Relaxed structures from a DFT study of interstitial B at the (101)[010] symmetric tilt grain boundary in θ-CuAl2

They can include metastable forms and reference structures, such as a clean host or a free molecule. Learned potentials proposed many of the starting structures, and made any amorphous part.

A periodic cell (Al112BCu56), relaxed in r2SCAN with the first 28 atoms held:
169
Lattice="9.0021 -3.8423 0 6.0014 7.6847 0 0 0 26.5595" pbc="T T T"
Cu 6.043 -1.487 0
Al 4.078 0.1 0
Al 10.079 0.101 0
Al 1.006 0.968 0
Al 7.007 0.969 0
Cu 3.042 2.355 0
Cu 9.043 2.356 0
Al 7.079 3.943 0
Al 13.08 3.943 0
Al 4.006 4.811 0
Al 10.007 4.811 0
Cu 6.042 6.198 0
Al 8.067 -1.391 1.569
Al 5.066 2.451 1.569
Al 11.068 2.452 1.569
Al 8.067 6.294 1.569
Cu 8.968 -3.787 1.955
Cu 5.968 0.055 1.955
Cu 11.969 0.055 1.955
Cu 8.968 3.897 1.955
Cu 8.968 -3.787 24.604
Cu 5.968 0.055 24.604
Cu 11.969 0.055 24.604
Cu 8.968 3.897 24.604
Al 8.067 -1.391 24.991
Al 5.066 2.451 24.991
Al 11.068 2.452 24.991
Al 8.067 6.294 24.991
Al 2.102 1.583 2.364
Al 8.109 1.582 2.364
Al 5.108 5.422 2.364
Al 11.11 5.422 2.366
Al 3.966 0.075 3.502
Al 9.968 0.071 3.514
Al 6.969 3.913 3.5
Al 12.971 3.908 3.502
Cu 9.008 -2.268 3.815
Cu 6.009 1.579 3.811
Cu 12.01 1.572 3.812
Cu 9.007 5.419 3.81
Al 6.969 -0.769 4.171
Al 3.964 3.067 4.173
Al 9.964 3.068 4.165
Al 6.964 6.915 4.173
Al 2.067 1.568 5.363
Al 8.066 1.563 5.365
Al 5.06 5.41 5.362
Al 11.06 5.407 5.354
Cu 3.011 -0.786 5.697
Cu 9.016 -0.791 5.708
Cu 6.018 3.059 5.695
Cu 12.008 3.052 5.692
Al 8.062 -3.133 6.031
Al 5.057 0.722 6.03
Al 11.072 0.704 6.045
Al 8.072 4.551 6.037
Al 6.956 -0.787 7.203
Al 3.978 3.053 7.233
Al 9.972 3.052 7.239
Al 6.985 6.897 7.239
Cu 3.032 0.708 7.576
Cu 9.037 0.711 7.577
Cu 6.027 4.551 7.563
Cu 12.02 4.551 7.553
Al 9.99 -1.65 7.905
Al 3.98 -1.643 7.904
Al 6.987 2.211 7.907
Al 12.983 2.205 7.9
Al 8.063 -3.173 9.072
Al 5.101 0.698 9.111
Al 11.086 0.734 9.114
Al 8.078 4.54 9.109
Cu 6.028 -1.636 9.435
Cu 6.048 6.033 9.444
Cu 3.058 2.199 9.459
Cu 9.037 2.204 9.473
Al 8.066 -0.14 9.697
Al 2.12 -0.186 9.773
Al 5.066 3.722 9.759
Al 11.071 3.708 9.761
Al 10.02 -1.729 10.84
Al 3.995 -1.655 10.938
Al 12.949 2.205 10.887
Al 6.934 2.256 10.919
Cu 9.074 3.722 11.347
Cu 3.062 3.759 11.309
Cu 6.088 7.548 11.308
Cu 6.21 -0.1 11.373
Al 6.957 -2.504 11.647
Al 4.046 1.365 11.683
Al 6.942 5.188 11.719
B 8.426 -0.615 11.811
Al 9.8 1.221 11.763
Cu 8.951 -2.264 13.208
Cu 11.938 1.459 13.244
Al 11.151 -1.084 13.271
Al 5.014 -0.965 13.299
Al 1.908 -0.097 13.271
Cu 5.97 1.488 13.32
Al 7.974 2.936 13.327
Al 13.94 2.936 13.26
Al 10.925 3.734 13.271
Al 4.944 3.751 13.296
Cu 8.976 5.337 13.282
Al 8.02 0.059 13.8
Al 6.935 5.287 14.849
Al 6.895 -2.472 14.899
Al 3.943 1.374 14.898
Al 10.021 1.509 14.915
Cu 0.019 -0.003 15.204
Cu 3.054 3.8 15.242
Cu 6.003 -0.053 15.281
Cu 9.021 3.852 15.282
Al 9.892 -1.527 15.62
Al 12.905 2.279 15.632
Al 3.895 -1.55 15.675
Al 6.899 2.276 15.691
Al 8.025 -0.054 16.822
Al 2.011 -0.039 16.778
Al 5.029 3.791 16.805
Al 11.04 3.782 16.797
Cu 5.993 -1.573 17.133
Cu 2.99 2.277 17.104
Cu 9 2.288 17.121
Cu 5.995 6.129 17.09
Al 8.038 -3.06 17.455
Al 5.036 0.778 17.499
Al 11.035 0.772 17.466
Al 8.03 4.642 17.479
Al 12.955 2.272 18.647
Al 3.952 -1.57 18.672
Al 9.95 -1.571 18.656
Al 6.957 2.278 18.665
Cu 2.987 0.778 18.992
Cu 8.996 0.776 19.002
Cu 5.986 4.622 18.991
Cu 11.999 4.61 18.999
Al 3.949 3.117 19.336
Al 9.952 3.115 19.343
Al 6.953 6.959 19.322
Al 6.95 -0.731 19.351
Al 8.039 -3.083 20.526
Al 5.032 0.762 20.527
Al 11.037 0.762 20.529
Al 8.033 4.612 20.52
Cu 2.988 -0.736 20.869
Cu 8.997 -0.742 20.869
Cu 5.996 3.106 20.869
Cu 11.995 3.101 20.868
Al 2.034 1.606 21.199
Al 8.037 1.605 21.204
Al 5.035 5.449 21.197
Al 11.035 5.45 21.201
Al 6.955 -0.747 22.387
Al 3.955 3.094 22.388
Al 9.956 3.096 22.389
Al 6.951 6.936 22.387
Cu 8.993 -2.245 22.752
Cu 5.995 1.599 22.751
Cu 11.997 1.598 22.752
Cu 8.994 5.442 22.753
Al 3.964 0.09 23.061
Al 9.963 0.089 23.063
Al 6.962 3.933 23.065
Al 12.965 3.93 23.063
Al 2.094 1.593 24.194
Al 8.095 1.592 24.195
Al 5.094 5.433 24.195
Al 11.098 5.433 24.197

A periodic cell (Al112BCu56), relaxed in r2SCAN with the first 28 atoms held:
169
Lattice="9.0021 -3.8423 0 6.0014 7.6847 0 0 0 26.5595" pbc="T T T"
Cu 6.043 -1.487 0
Al 4.078 0.1 0
Al 10.079 0.101 0
Al 1.006 0.968 0
Al 7.007 0.969 0
Cu 3.042 2.355 0
Cu 9.043 2.356 0
Al 7.079 3.943 0
Al 13.08 3.943 0
Al 4.006 4.811 0
Al 10.007 4.811 0
Cu 6.042 6.198 0
Al 8.067 -1.391 1.569
Al 5.066 2.451 1.569
Al 11.068 2.452 1.569
Al 8.067 6.294 1.569
Cu 8.968 -3.787 1.955
Cu 5.968 0.055 1.955
Cu 11.969 0.055 1.955
Cu 8.968 3.897 1.955
Cu 8.968 -3.787 24.604
Cu 5.968 0.055 24.604
Cu 11.969 0.055 24.604
Cu 8.968 3.897 24.604
Al 8.067 -1.391 24.991
Al 5.066 2.451 24.991
Al 11.068 2.452 24.991
Al 8.067 6.294 24.991
Al 2.1 1.583 2.368
Al 8.099 1.586 2.366
Al 5.099 5.428 2.366
Al 11.101 5.427 2.366
Al 3.962 0.069 3.507
Al 9.96 0.072 3.501
Al 6.961 3.917 3.504
Al 12.962 3.917 3.503
Cu 8.998 -2.265 3.811
Cu 5.995 1.578 3.811
Cu 11.999 1.579 3.812
Cu 8.998 5.421 3.811
Al 6.949 -0.772 4.171
Al 3.951 3.072 4.173
Al 9.952 3.073 4.173
Al 6.953 6.913 4.168
Al 2.041 1.572 5.362
Al 8.044 1.575 5.364
Al 5.045 5.418 5.363
Al 11.043 5.418 5.365
Cu 2.99 -0.78 5.7
Cu 8.992 -0.776 5.693
Cu 5.995 3.064 5.695
Cu 11.997 3.068 5.696
Al 8.043 -3.117 6.041
Al 5.041 0.72 6.037
Al 11.045 0.722 6.036
Al 8.042 4.564 6.038
Al 6.949 -0.778 7.232
Al 3.947 3.056 7.229
Al 9.95 3.064 7.231
Al 6.946 6.904 7.229
Cu 2.992 0.72 7.567
Cu 9.002 0.716 7.571
Cu 5.991 4.561 7.568
Cu 11.991 4.565 7.574
Al 3.939 -1.631 7.91
Al 9.939 -1.639 7.9
Al 6.952 2.213 7.901
Al 12.949 2.218 7.907
Al 8.03 -3.124 9.111
Al 5.036 0.723 9.094
Al 11.039 0.717 9.088
Al 8.039 4.552 9.096
Cu 5.99 6.069 9.441
Cu 5.992 -1.623 9.455
Cu 2.981 2.199 9.452
Cu 8.999 2.211 9.454
Al 2.011 -0.126 9.772
Al 8.023 -0.12 9.768
Al 5.027 3.721 9.771
Al 11.052 3.711 9.766
Al 3.89 -1.632 10.896
Al 9.879 -1.642 10.915
Al 6.903 2.219 10.897
Al 12.925 2.203 10.932
Cu 6.009 -0.086 11.315
Cu 2.983 3.732 11.29
Cu 9.074 3.735 11.318
Cu 5.996 7.576 11.351
Al 7 5.236 11.616
Al 6.919 -2.47 11.702
Al 3.868 1.295 11.709
Al 9.933 1.354 11.712
Al 5.028 3.652 12.805
Cu 8.935 -2.374 13.294
Al 4.989 -1.028 13.273
Al 10.994 -1.019 13.281
Al 1.883 -0.139 13.291
Al 7.912 -0.127 13.29
Cu 5.941 1.435 13.279
Cu 11.971 1.43 13.276
Al 7.975 2.849 13.267
Al 10.902 3.699 13.302
Cu 8.913 5.29 13.289
Al 13.926 2.919 13.371
B 4.756 4.845 14.582
Al 6.911 -2.472 14.876
Al 3.902 1.343 14.85
Al 9.889 1.365 14.865
Al 6.896 5.237 14.9
Cu 6.03 -0.08 15.23
Cu 3.021 3.819 15.249
Cu 8.978 3.781 15.244
Cu 0.085 0.045 15.296
Al 3.887 -1.567 15.645
Al 9.938 -1.511 15.685
Al 6.917 2.214 15.669
Al 12.852 2.46 15.86
Al 5.081 3.824 16.721
Al 8.03 -0.062 16.808
Al 2.072 -0.037 16.808
Al 10.92 3.851 16.845
Cu 6.002 -1.569 17.114
Cu 3.052 2.293 17.105
Cu 8.996 2.264 17.127
Cu 6.05 6.195 17.182
Al 8.058 -3.02 17.511
Al 5.061 0.775 17.459
Al 11.043 0.78 17.476
Al 8.025 4.612 17.456
Al 3.959 -1.569 18.659
Al 10.005 -1.569 18.675
Al 6.969 2.254 18.665
Al 12.982 2.273 18.684
Cu 3.036 0.785 18.998
Cu 9.022 0.763 19.001
Cu 6.017 4.614 18.98
Cu 12.001 4.615 19.006
Al 6.974 -0.736 19.339
Al 3.991 3.118 19.322
Al 9.96 3.101 19.355
Al 6.99 6.975 19.378
Al 8.045 -3.074 20.535
Al 11.07 0.743 20.52
Al 5.067 0.764 20.53
Al 8.055 4.605 20.534
Cu 3.022 -0.738 20.872
Cu 9.017 -0.742 20.875
Cu 6.019 3.104 20.865
Cu 12.011 3.096 20.871
Al 2.054 1.602 21.207
Al 8.052 1.6 21.204
Al 5.054 5.439 21.201
Al 11.051 5.444 21.207
Al 6.97 -0.746 22.39
Al 3.971 3.094 22.387
Al 9.966 3.093 22.391
Al 6.969 6.938 22.385
Cu 12.006 1.594 22.748
Cu 9.006 -2.244 22.756
Cu 6.006 1.599 22.754
Cu 9.008 5.441 22.755
Al 3.969 0.091 23.067
Al 9.971 0.091 23.066
Al 6.972 3.931 23.066
Al 12.97 3.932 23.066
Al 2.1 1.591 24.199
Al 8.101 1.592 24.198
Al 5.099 5.431 24.198
Al 11.102 5.433 24.199

A periodic cell (Al112BCu56), relaxed in r2SCAN with the first 28 atoms held:
169
Lattice="9.0021 -3.8423 0 6.0014 7.6847 0 0 0 26.5595" pbc="T T T"
Cu 6.043 -1.487 0
Al 4.078 0.1 0
Al 10.079 0.101 0
Al 1.006 0.968 0
Al 7.007 0.969 0
Cu 3.042 2.355 0
Cu 9.043 2.356 0
Al 7.079 3.943 0
Al 13.08 3.943 0
Al 4.006 4.811 0
Al 10.007 4.811 0
Cu 6.042 6.198 0
Al 8.067 -1.391 1.569
Al 5.066 2.451 1.569
Al 11.068 2.452 1.569
Al 8.067 6.294 1.569
Cu 8.968 -3.787 1.955
Cu 5.968 0.055 1.955
Cu 11.969 0.055 1.955
Cu 8.968 3.897 1.955
Cu 8.968 -3.787 24.604
Cu 5.968 0.055 24.604
Cu 11.969 0.055 24.604
Cu 8.968 3.897 24.604
Al 8.067 -1.391 24.991
Al 5.066 2.451 24.991
Al 11.068 2.452 24.991
Al 8.067 6.294 24.991
Al 2.108 1.579 2.364
Al 8.11 1.58 2.366
Al 5.104 5.425 2.364
Al 11.11 5.424 2.364
Al 3.969 0.07 3.5
Al 9.971 0.066 3.502
Al 6.967 3.917 3.502
Al 12.969 3.913 3.514
Cu 9.01 -2.27 3.812
Cu 6.007 1.576 3.81
Cu 12.009 1.574 3.814
Cu 9.01 5.421 3.811
Al 6.964 -0.775 4.166
Al 3.964 3.073 4.173
Al 9.97 3.073 4.171
Al 6.965 6.91 4.173
Al 2.061 1.567 5.362
Al 8.06 1.564 5.354
Al 5.068 5.409 5.363
Al 11.068 5.404 5.365
Cu 3.018 -0.784 5.695
Cu 9.008 -0.791 5.692
Cu 6.012 3.056 5.697
Cu 12.017 3.051 5.708
Al 8.072 -3.139 6.045
Al 5.072 0.708 6.037
Al 11.063 0.708 6.032
Al 8.059 4.564 6.03
Al 6.973 -0.791 7.239
Al 3.985 3.054 7.239
Al 9.958 3.055 7.203
Al 6.98 6.895 7.233
Cu 3.027 0.708 7.563
Cu 9.021 0.708 7.553
Cu 6.034 4.55 7.576
Cu 12.039 4.553 7.577
Al 3.988 -1.632 7.907
Al 9.983 -1.639 7.9
Al 6.982 2.199 7.904
Al 12.992 2.191 7.905
Al 8.086 -3.11 9.114
Al 5.079 0.697 9.109
Al 11.065 0.669 9.072
Al 8.103 4.539 9.111
Cu 3.048 2.19 9.443
Cu 9.03 2.205 9.436
Cu 6.038 -1.639 9.474
Cu 6.061 6.04 9.459
Al 11.068 3.701 9.697
Al 2.066 -0.121 9.759
Al 8.072 -0.135 9.761
Al 5.122 3.655 9.773
Al 13.023 2.113 10.841
Al 3.934 -1.587 10.919
Al 9.95 -1.639 10.887
Al 6.998 2.187 10.938
Cu 6.075 -0.121 11.347
Cu 3.089 3.705 11.307
Cu 6.064 7.6 11.31
Cu 9.212 3.742 11.374
Al 9.959 1.337 11.648
Al 3.944 1.345 11.718
Al 7.049 5.207 11.682
Al 6.801 -2.624 11.764
B 11.428 3.226 11.81
Cu 8.94 -2.384 13.244
Cu 11.954 1.577 13.208
Al 4.975 -0.907 13.327
Al 10.943 -0.91 13.26
Al 1.946 -0.092 13.296
Al 7.926 -0.111 13.269
Cu 5.978 1.493 13.282
Al 14.154 2.757 13.271
Al 8.015 2.878 13.299
Al 4.911 3.744 13.269
Cu 8.973 5.33 13.32
Al 11.023 3.9 13.8
Al 3.937 1.445 14.849
Al 7.023 -2.335 14.915
Al 9.898 1.37 14.899
Al 6.947 5.215 14.899
Cu 3.022 3.839 15.204
Cu 6.057 7.641 15.242
Cu 6.023 0.008 15.281
Cu 9.006 3.788 15.281
Al 9.906 -1.565 15.633
Al 12.895 2.314 15.619
Al 3.901 -1.568 15.691
Al 6.898 2.291 15.675
Al 2.031 -0.053 16.805
Al 8.041 -0.062 16.798
Al 5.014 3.802 16.778
Al 11.028 3.787 16.822
Cu 6.002 -1.555 17.121
Cu 2.997 2.285 17.089
Cu 8.996 2.268 17.133
Cu 5.993 6.118 17.104
Al 8.037 -3.071 17.466
Al 5.031 0.798 17.478
Al 11.041 0.781 17.455
Al 8.039 4.62 17.499
Al 9.957 -1.571 18.647
Al 3.958 -1.565 18.665
Al 6.955 2.271 18.672
Al 12.953 2.271 18.656
Cu 2.987 0.779 18.991
Cu 9 0.767 18.999
Cu 5.99 4.62 18.992
Cu 11.999 4.618 19.002
Al 6.953 -0.728 19.343
Al 3.954 3.116 19.322
Al 6.951 6.958 19.336
Al 9.953 3.11 19.351
Al 8.038 -3.081 20.529
Al 5.034 0.769 20.52
Al 11.042 0.758 20.526
Al 8.034 4.604 20.527
Cu 2.996 -0.738 20.869
Cu 8.996 -0.742 20.868
Cu 5.99 3.105 20.869
Cu 11.999 3.1 20.869
Al 2.035 1.606 21.197
Al 8.036 1.607 21.201
Al 5.036 5.447 21.199
Al 11.039 5.447 21.204
Al 6.957 -0.746 22.389
Al 3.951 3.094 22.387
Al 9.956 3.095 22.387
Al 6.957 6.936 22.388
Cu 8.997 -2.245 22.752
Cu 5.995 1.599 22.753
Cu 11.995 1.597 22.752
Cu 8.996 5.441 22.752
Al 3.962 0.09 23.064
Al 9.965 0.087 23.063
Al 6.965 3.932 23.061
Al 12.964 3.932 23.062
Al 2.094 1.59 24.195
Al 8.098 1.59 24.196
Al 5.095 5.435 24.194
Al 11.096 5.434 24.196

A periodic cell (Al112BCu56), relaxed in r2SCAN with the first 28 atoms held:
169
Lattice="9.0021 -3.8423 0 6.0014 7.6847 0 0 0 26.5595" pbc="T T T"
Cu 6.043 -1.487 0
Al 4.078 0.1 0
Al 10.079 0.101 0
Al 1.006 0.968 0
Al 7.007 0.969 0
Cu 3.042 2.355 0
Cu 9.043 2.356 0
Al 7.079 3.943 0
Al 13.08 3.943 0
Al 4.006 4.811 0
Al 10.007 4.811 0
Cu 6.042 6.198 0
Al 8.067 -1.391 1.569
Al 5.066 2.451 1.569
Al 11.068 2.452 1.569
Al 8.067 6.294 1.569
Cu 8.968 -3.787 1.955
Cu 5.968 0.055 1.955
Cu 11.969 0.055 1.955
Cu 8.968 3.897 1.955
Cu 8.968 -3.787 24.604
Cu 5.968 0.055 24.604
Cu 11.969 0.055 24.604
Cu 8.968 3.897 24.604
Al 8.067 -1.391 24.991
Al 5.066 2.451 24.991
Al 11.068 2.452 24.991
Al 8.067 6.294 24.991
Al 2.099 1.591 2.36
Al 8.102 1.59 2.362
Al 5.1 5.433 2.364
Al 11.104 5.432 2.363
Al 3.967 0.085 3.492
Al 9.967 0.083 3.492
Al 6.968 3.926 3.491
Al 12.969 3.922 3.496
Cu 9.002 -2.252 3.801
Cu 6.004 1.591 3.803
Cu 12.005 1.59 3.805
Cu 9.003 5.434 3.805
Al 6.957 -0.758 4.167
Al 3.962 3.087 4.168
Al 9.964 3.087 4.167
Al 6.959 6.928 4.167
Al 8.052 1.588 5.345
Al 2.049 1.588 5.351
Al 5.05 5.439 5.353
Al 11.054 5.432 5.35
Cu 3.008 -0.755 5.679
Cu 9.004 -0.766 5.685
Cu 6.01 3.086 5.682
Cu 12.007 3.087 5.689
Al 8.054 -3.103 6.028
Al 5.062 0.735 6.025
Al 11.056 0.738 6.015
Al 8.05 4.592 6.027
Al 6.966 -0.754 7.231
Al 3.969 3.075 7.203
Al 9.965 3.096 7.199
Al 6.967 6.933 7.224
Cu 3.02 0.736 7.55
Cu 9.01 0.742 7.544
Cu 5.998 4.601 7.546
Cu 12.017 4.596 7.562
Al 3.983 -1.591 7.882
Al 9.965 -1.624 7.893
Al 6.952 2.25 7.882
Al 12.967 2.251 7.893
Al 11.096 0.691 8.986
Al 8.046 -3.098 9.108
Al 5.066 0.74 9.111
Al 8.039 4.632 9.053
Cu 3.035 2.209 9.432
Cu 8.973 2.288 9.38
Cu 6.002 6.085 9.446
Cu 6.02 -1.593 9.464
Al 5.059 3.737 9.732
Al 11.032 3.778 9.747
Al 2.036 -0.101 9.758
Al 8.078 -0.093 9.755
Al 3.926 -1.558 10.903
Al 9.954 -1.649 10.881
Al 12.907 2.222 10.868
Al 6.918 2.287 10.924
Cu 6.087 -0.038 11.332
Al 10.109 1.515 11.335
Cu 3.081 3.731 11.29
Cu 8.996 3.86 11.253
Cu 6.023 7.588 11.327
Al 6.986 -2.403 11.705
Al 3.931 1.378 11.733
Al 6.889 5.193 11.736
Cu 8.986 -2.409 13.283
Al 4.965 -0.91 13.284
Al 10.775 -0.745 13.281
Al 1.947 -0.13 13.298
Al 7.918 -0.144 13.297
B 9.643 1.152 13.284
Cu 6 1.529 13.285
Cu 11.862 1.505 13.283
Al 8.202 2.752 13.285
Al 13.922 2.875 13.28
Al 4.829 3.733 13.291
Al 10.969 3.83 13.272
Cu 8.956 5.281 13.286
Al 3.933 1.376 14.839
Al 6.889 5.191 14.836
Al 6.98 -2.412 14.862
Cu 6.084 -0.04 15.24
Al 10.1 1.511 15.235
Cu 6.02 7.589 15.239
Cu 3.078 3.735 15.277
Cu 8.996 3.86 15.318
Al 6.919 2.287 15.646
Al 3.928 -1.556 15.665
Al 9.951 -1.647 15.682
Al 12.909 2.229 15.688
Al 2.037 -0.1 16.802
Al 8.078 -0.096 16.809
Al 5.061 3.739 16.828
Al 11.031 3.78 16.819
Cu 6.021 -1.593 17.104
Cu 3.034 2.211 17.132
Cu 6.001 6.088 17.119
Cu 8.972 2.289 17.189
Al 8.045 -3.096 17.459
Al 5.064 0.74 17.457
Al 8.036 4.633 17.514
Al 11.094 0.693 17.582
Al 3.986 -1.591 18.681
Al 9.968 -1.623 18.673
Al 6.953 2.25 18.684
Al 12.971 2.256 18.673
Cu 3.019 0.735 19.012
Cu 9.009 0.741 19.019
Cu 5.996 4.6 19.017
Cu 12.015 4.594 19.002
Al 6.968 -0.752 19.333
Al 6.971 6.932 19.338
Al 3.973 3.071 19.36
Al 9.966 3.097 19.368
Al 8.051 -3.102 20.534
Al 5.06 0.735 20.535
Al 11.052 0.737 20.547
Al 8.047 4.593 20.534
Cu 3.009 -0.755 20.883
Cu 9.005 -0.766 20.879
Cu 6.01 3.086 20.883
Cu 12.008 3.087 20.877
Al 2.05 1.589 21.211
Al 8.047 1.583 21.215
Al 5.048 5.437 21.211
Al 11.051 5.43 21.212
Al 6.961 -0.758 22.394
Al 3.964 3.084 22.397
Al 9.965 3.085 22.395
Al 6.963 6.93 22.395
Cu 9.002 -2.253 22.759
Cu 6.004 1.588 22.758
Cu 12.005 1.588 22.756
Cu 9.003 5.433 22.757
Al 3.968 0.085 23.07
Al 9.965 0.081 23.072
Al 6.965 3.925 23.073
Al 12.966 3.924 23.069
Al 2.1 1.588 24.201
Al 8.104 1.586 24.2
Al 5.101 5.429 24.199
Al 11.105 5.428 24.202

A periodic cell (Al112BCu56), relaxed in r2SCAN with the first 28 atoms held:
169
Lattice="9.0021 -3.8423 0 6.0014 7.6847 0 0 0 26.5595" pbc="T T T"
Cu 6.043 -1.487 0
Al 4.078 0.1 0
Al 10.079 0.101 0
Al 1.006 0.968 0
Al 7.007 0.969 0
Cu 3.042 2.355 0
Cu 9.043 2.356 0
Al 7.079 3.943 0
Al 13.08 3.943 0
Al 4.006 4.811 0
Al 10.007 4.811 0
Cu 6.042 6.198 0
Al 8.067 -1.391 1.569
Al 5.066 2.451 1.569
Al 11.068 2.452 1.569
Al 8.067 6.294 1.569
Cu 8.968 -3.787 1.955
Cu 5.968 0.055 1.955
Cu 11.969 0.055 1.955
Cu 8.968 3.897 1.955
Cu 8.968 -3.787 24.604
Cu 5.968 0.055 24.604
Cu 11.969 0.055 24.604
Cu 8.968 3.897 24.604
Al 8.067 -1.391 24.991
Al 5.066 2.451 24.991
Al 11.068 2.452 24.991
Al 8.067 6.294 24.991
Al 2.099 1.589 2.362
Al 8.102 1.589 2.366
Al 5.101 5.429 2.367
Al 11.102 5.43 2.365
Al 3.965 0.082 3.501
Al 9.968 0.081 3.501
Al 6.97 3.921 3.504
Al 12.971 3.921 3.505
Cu 9.005 -2.256 3.81
Cu 6.003 1.587 3.811
Cu 12.006 1.586 3.812
Cu 9.003 5.431 3.812
Al 6.961 -0.761 4.17
Al 3.96 3.082 4.173
Al 9.964 3.086 4.169
Al 6.961 6.925 4.17
Al 2.05 1.582 5.363
Al 8.055 1.588 5.356
Al 5.048 5.433 5.365
Al 11.049 5.428 5.366
Cu 3.005 -0.765 5.696
Cu 9.008 -0.764 5.692
Cu 6.008 3.083 5.695
Cu 12.004 3.084 5.695
Al 8.058 -3.107 6.038
Al 5.05 0.738 6.033
Al 11.058 0.737 6.033
Al 8.056 4.58 6.039
Al 6.96 -0.758 7.215
Al 3.965 3.079 7.225
Al 9.963 3.089 7.228
Al 6.962 6.927 7.238
Cu 3.005 0.728 7.573
Cu 9.01 0.745 7.561
Cu 6.01 4.597 7.563
Cu 12.017 4.59 7.569
Al 3.954 -1.621 7.918
Al 9.96 -1.609 7.901
Al 6.97 2.248 7.895
Al 12.977 2.247 7.904
Al 11.076 0.75 9.049
Al 8.05 -3.095 9.101
Al 5.051 0.753 9.079
Al 8.05 4.573 9.139
Cu 2.996 2.237 9.444
Cu 9.002 2.26 9.45
Cu 6.005 -1.587 9.454
Cu 6.02 6.085 9.471
Al 8.025 -0.091 9.742
Al 5.016 3.763 9.745
Al 2.059 -0.116 9.781
Al 11.045 3.747 9.758
Al 6.875 2.255 10.844
Al 3.927 -1.657 10.921
Al 9.916 -1.605 10.891
Al 12.91 2.245 10.893
Cu 6.017 -0.035 11.314
Cu 3.036 3.79 11.318
Cu 6.031 7.646 11.336
Al 9.848 1.168 11.519
Cu 9.084 3.672 11.46
Al 6.957 -2.396 11.67
Al 3.92 1.411 11.666
Al 6.927 5.302 11.699
Cu 8.94 -2.302 13.285
Al 11.049 -1.031 13.284
Al 4.889 -0.826 13.284
Al 7.786 -0.122 13.288
Al 1.878 -0.049 13.299
Cu 5.876 1.503 13.284
Cu 11.764 1.558 13.284
B 9.678 2.396 13.282
Al 13.882 2.957 13.282
Al 7.569 3.155 13.284
Al 4.795 3.815 13.301
Al 11.116 4.018 13.291
Cu 8.93 5.401 13.285
Al 6.956 -2.396 14.898
Al 3.916 1.408 14.904
Al 6.92 5.289 14.874
Al 9.83 1.163 15.043
Cu 9.081 3.675 15.111
Cu 6.026 7.646 15.235
Cu 6.012 -0.03 15.258
Cu 3.026 3.794 15.255
Al 3.924 -1.651 15.646
Al 9.913 -1.602 15.674
Al 12.912 2.248 15.67
Al 6.875 2.262 15.72
Al 2.056 -0.112 16.781
Al 8.023 -0.084 16.822
Al 11.044 3.75 16.806
Al 5.015 3.764 16.816
Cu 6.005 -1.582 17.113
Cu 2.993 2.24 17.124
Cu 9.001 2.262 17.117
Cu 6.019 6.087 17.098
Al 8.049 4.576 17.432
Al 8.047 -3.094 17.469
Al 5.046 0.759 17.49
Al 11.068 0.753 17.517
Al 3.957 -1.616 18.65
Al 9.962 -1.605 18.666
Al 6.972 2.251 18.669
Al 12.977 2.251 18.662
Cu 3.001 0.728 18.991
Cu 9.007 0.745 19.003
Cu 6.006 4.596 19.001
Cu 12.013 4.592 18.994
Al 3.967 3.078 19.34
Al 9.964 3.088 19.336
Al 6.963 6.927 19.33
Al 6.958 -0.753 19.352
Al 8.053 -3.104 20.525
Al 5.044 0.739 20.53
Al 11.054 0.737 20.528
Al 8.053 4.579 20.523
Cu 3.004 -0.765 20.869
Cu 9.007 -0.762 20.872
Cu 6.006 3.083 20.868
Cu 12.004 3.085 20.869
Al 2.047 1.58 21.201
Al 8.049 1.586 21.204
Al 5.044 5.429 21.199
Al 11.046 5.428 21.196
Al 6.962 -0.76 22.391
Al 3.958 3.08 22.386
Al 9.963 3.084 22.39
Al 6.962 6.925 22.39
Cu 12.005 1.585 22.749
Cu 9.002 5.428 22.75
Cu 9.002 -2.258 22.752
Cu 6.001 1.586 22.75
Al 3.963 0.078 23.064
Al 9.967 0.08 23.064
Al 6.968 3.92 23.06
Al 12.967 3.921 23.061
Al 2.099 1.586 24.198
Al 8.102 1.585 24.197
Al 5.102 5.427 24.195
Al 11.101 5.428 24.198
